Relaxed surfaces of BaTa2O6 (Fm-3m)

Miller indices refer to the conventional cell with roughly a = 8.0 Å. A slab's termination, or an adsorbate's site, needn't be the most stable one. Unless it was free, the lattice is the bulk crystal's, which may come from another functional.

A (311) slab (10 Ba, 60 O and 20 Ta atoms), relaxed in r2SCAN:
90
Lattice="5.6409 0 0 0 18.7086 0 0 0 27.8264" pbc="T T F"
O 5.578 2.571 7.35
O 2.758 11.748 7.426
O 5.578 16.437 7.923
Ba 5.579 0.194 8.516
Ta 5.577 3.731 8.702
Ta 2.757 12.993 8.719
O 1.425 4.866 8.835
O 4.086 4.865 8.833
Ba 2.758 9.543 8.838
O 2.756 0.084 9.028
O 1.293 14.114 8.961
O 4.222 14.113 8.962
O 5.578 9.36 9.125
Ta 5.577 15.535 9.451
Ta 2.757 5.961 9.878
O 1.377 7.243 10.145
O 4.138 7.242 10.144
O 5.577 2.645 10.223
O 2.757 11.897 10.241
O 1.362 16.641 10.282
O 4.152 16.641 10.282
Ta 2.757 17.985 10.637
Ta 5.578 8.634 10.796
O 1.339 0.502 11.456
O 4.172 0.504 11.457
O 2.757 5.085 11.461
O 1.376 9.786 11.466
O 4.137 9.785 11.465
O 5.577 14.434 11.534
Ba 2.757 14.608 11.521
Ba 5.577 5.196 11.699
Ta 5.577 1.642 12.087
Ta 2.757 11.06 12.143
O 1.337 3.004 12.673
O 4.177 3.005 12.673
O 5.577 7.632 12.704
O 1.358 12.304 12.673
O 4.157 12.304 12.673
O 2.757 17.078 12.728
Ta 5.578 13.626 13.242
Ta 2.757 4.148 13.445
Ba 2.757 0.85 13.913
O 5.577 0.85 13.913
O 1.371 5.525 13.92
O 4.142 5.525 13.921
O 2.757 10.205 13.913
Ba 5.578 10.205 13.913
O 1.371 14.885 13.906
O 4.142 14.884 13.906
Ta 2.757 16.262 14.382
Ta 5.578 6.784 14.584
O 2.757 3.332 15.099
O 5.577 12.778 15.122
O 1.358 8.105 15.153
O 4.157 8.106 15.153
O 1.337 17.405 15.153
O 4.177 17.404 15.153
Ta 5.577 0.059 15.74
Ta 2.757 9.349 15.683
Ba 5.577 15.214 16.127
Ba 2.757 5.802 16.305
O 5.577 5.975 16.293
O 1.339 1.199 16.371
O 4.172 1.197 16.37
O 1.376 10.624 16.36
O 4.137 10.624 16.361
O 2.757 15.325 16.365
Ta 5.578 11.776 17.03
Ta 2.757 2.425 17.189
O 1.362 3.769 17.544
O 4.152 3.768 17.544
O 2.757 8.512 17.585
O 5.577 17.764 17.603
O 1.377 13.166 17.682
O 4.138 13.168 17.682
Ta 2.757 14.448 17.949
Ta 5.577 4.874 18.375
O 5.578 11.049 18.701
O 2.756 1.617 18.799
O 1.293 6.296 18.865
O 4.222 6.296 18.865
Ba 2.758 10.866 18.988
O 1.425 15.543 18.991
O 4.086 15.544 18.993
Ta 2.757 7.417 19.108
Ta 5.577 16.678 19.124
Ba 5.579 1.507 19.31
O 5.578 3.972 19.904
O 2.758 8.662 20.4
O 5.578 17.839 20.476

A (311) slab (5 Ba, 30 O and 10 Ta atoms), relaxed in r2SCAN with the first 19 atoms held:
45
Lattice="5.6409 0 0 -2.8204 9.3543 0 0 0 29.029" pbc="T T F"
Ta 0 6.803 12.109
O 2.82 3.402 12.711
O -1.41 8.079 12.711
O 1.41 8.079 12.711
Ta 0 0 13.312
O 1.41 1.276 13.913
O 4.231 1.276 13.913
O 0 5.953 13.913
Ba 2.82 5.953 13.913
Ta 2.82 2.551 14.514
O 1.41 3.827 15.116
O 4.231 3.827 15.116
O 2.82 8.504 15.116
Ta 0 5.102 15.717
Ba 0 1.701 16.318
O 2.82 1.701 16.318
O -1.41 6.378 16.318
O 1.41 6.378 16.318
Ta 2.82 7.654 16.92
O -0.028 3.856 7.908
Ba -0.528 6.262 8.415
O 0.022 0.931 8.624
Ta -0.006 2.627 9.249
O 2.812 5.435 9.18
O 4.091 3.035 10.249
O 1.53 3.034 10.258
O 0.006 7.599 10.418
Ta 2.793 4.501 10.733
Ba 2.824 0.826 11.151
O -1.413 5.51 11.63
O -0.002 0.843 11.68
O 1.427 5.511 11.685
O 0.001 4.219 17.712
O -1.378 8.867 17.759
O 1.379 8.868 17.759
Ta 2.821 0.923 17.972
Ba 0 6.805 18.72
O 2.819 6.595 18.815
O 1.412 1.984 18.884
O 4.228 1.986 18.885
Ta 0 3.258 19.261
O -1.261 4.389 20.283
O 1.266 4.381 20.285
Ta 2.82 5.436 20.333
O 2.819 6.479 21.727

A (100) slab (6 Ba, 36 O and 12 Ta atoms), relaxed in r2SCAN with the first 24 atoms held:
54
Lattice="5.6409 0 0 0 11.2817 0 0 0 27.7661" pbc="T T F"
O 2.82 0 11.889
O 0 2.82 11.889
Ba 2.82 2.82 11.889
O 2.82 5.641 11.889
O 0 8.461 11.889
Ba 2.82 8.461 11.889
Ta 2.82 0 13.883
O 1.41 1.41 13.883
O 4.231 1.41 13.883
Ta 0 2.82 13.883
O 1.41 4.231 13.883
O 4.231 4.231 13.883
Ta 2.82 5.641 13.883
O 1.41 7.051 13.883
O 4.231 7.051 13.883
Ta 0 8.461 13.883
O 1.41 9.872 13.883
O 4.231 9.872 13.883
Ba 0 0 15.877
O 2.82 0 15.877
O 0 2.82 15.877
Ba 0 5.641 15.877
O 2.82 5.641 15.877
O 0 8.461 15.877
Ba 0 11.059 7.745
O 2.82 0.015 7.895
O 0 8.589 7.937
O 1.355 1.519 9.732
O 4.286 1.519 9.732
Ta 0 8.34 9.72
Ta 2.82 11.179 9.719
O 1.435 4.232 9.759
O 4.206 4.232 9.759
O 1.478 7.011 9.814
O 4.163 7.011 9.814
O 1.396 9.896 9.865
O 4.244 9.896 9.865
Ta 0 2.838 10.016
Ta 2.82 5.632 10.023
Ta 2.82 0.015 17.742
Ta 0 2.809 17.753
O 1.427 7.066 17.899
O 4.214 7.066 17.899
O 1.384 1.419 18.012
O 4.257 1.419 18.012
O 1.342 4.192 17.959
O 4.298 4.192 17.959
Ta 0 8.358 18.021
O 1.466 9.981 18.029
O 4.175 9.981 18.029
Ta 2.82 5.525 18.074
O 2.82 5.77 19.851
O 0 8.481 19.85
Ba 2.82 8.264 20.009

A (211) slab (7 Ba, 42 O and 14 Ta atoms), relaxed in r2SCAN:
63
Lattice="5.6409 0 0 0 13.8172 0 0 0 27.1986" pbc="T T F"
O 5.533 10.218 7.3
O 5.553 2.606 7.442
Ba 5.557 0.214 8.274
O 2.731 0.121 8.759
O 2.728 7.082 8.906
Ta 5.548 3.576 8.957
Ta 5.554 10.564 9.012
O 1.369 4.613 9.431
O 4.08 4.608 9.423
O 1.414 11.594 9.392
O 4.075 11.613 9.419
O 5.547 2.231 10.245
Ta 2.73 5.862 10.19
O 5.552 9.052 10.177
Ba 2.734 9.211 10.303
Ta 2.73 12.916 10.269
O 1.277 0.019 11.151
O 4.16 0.032 11.168
O 1.302 6.864 11.201
O 4.161 6.862 11.197
Ta 5.55 1.161 12.027
Ta 5.552 7.993 11.951
O 2.725 11.528 11.971
O 2.73 4.562 12.055
Ba 5.551 4.624 12.08
O 1.299 9.223 12.695
O 4.158 9.222 12.692
O 1.302 2.294 12.768
O 4.161 2.299 12.774
Ta 2.731 10.344 13.546
Ba 2.729 0 13.599
O 5.552 0 13.599
O 5.549 6.909 13.599
Ta 2.731 3.474 13.652
O 1.302 11.523 14.431
O 4.161 11.518 14.424
O 1.299 4.594 14.503
O 4.158 4.595 14.507
Ba 5.551 9.193 15.119
O 2.73 9.255 15.143
O 2.725 2.29 15.228
Ta 5.552 5.824 15.247
Ta 5.55 12.656 15.172
O 1.302 6.953 15.998
O 4.161 6.955 16.001
O 1.277 13.798 16.047
O 4.16 13.785 16.031
Ta 2.73 0.901 16.93
Ba 2.734 4.606 16.896
O 5.552 4.765 17.022
Ta 2.73 7.955 17.009
O 5.547 11.586 16.954
O 1.414 2.223 17.807
O 4.075 2.204 17.78
O 1.369 9.204 17.768
O 4.08 9.209 17.776
Ta 5.554 3.253 18.187
Ta 5.548 10.241 18.242
O 2.728 6.736 18.293
O 2.731 13.697 18.44
Ba 5.557 13.603 18.925
O 5.553 11.211 19.757
O 5.533 3.599 19.899
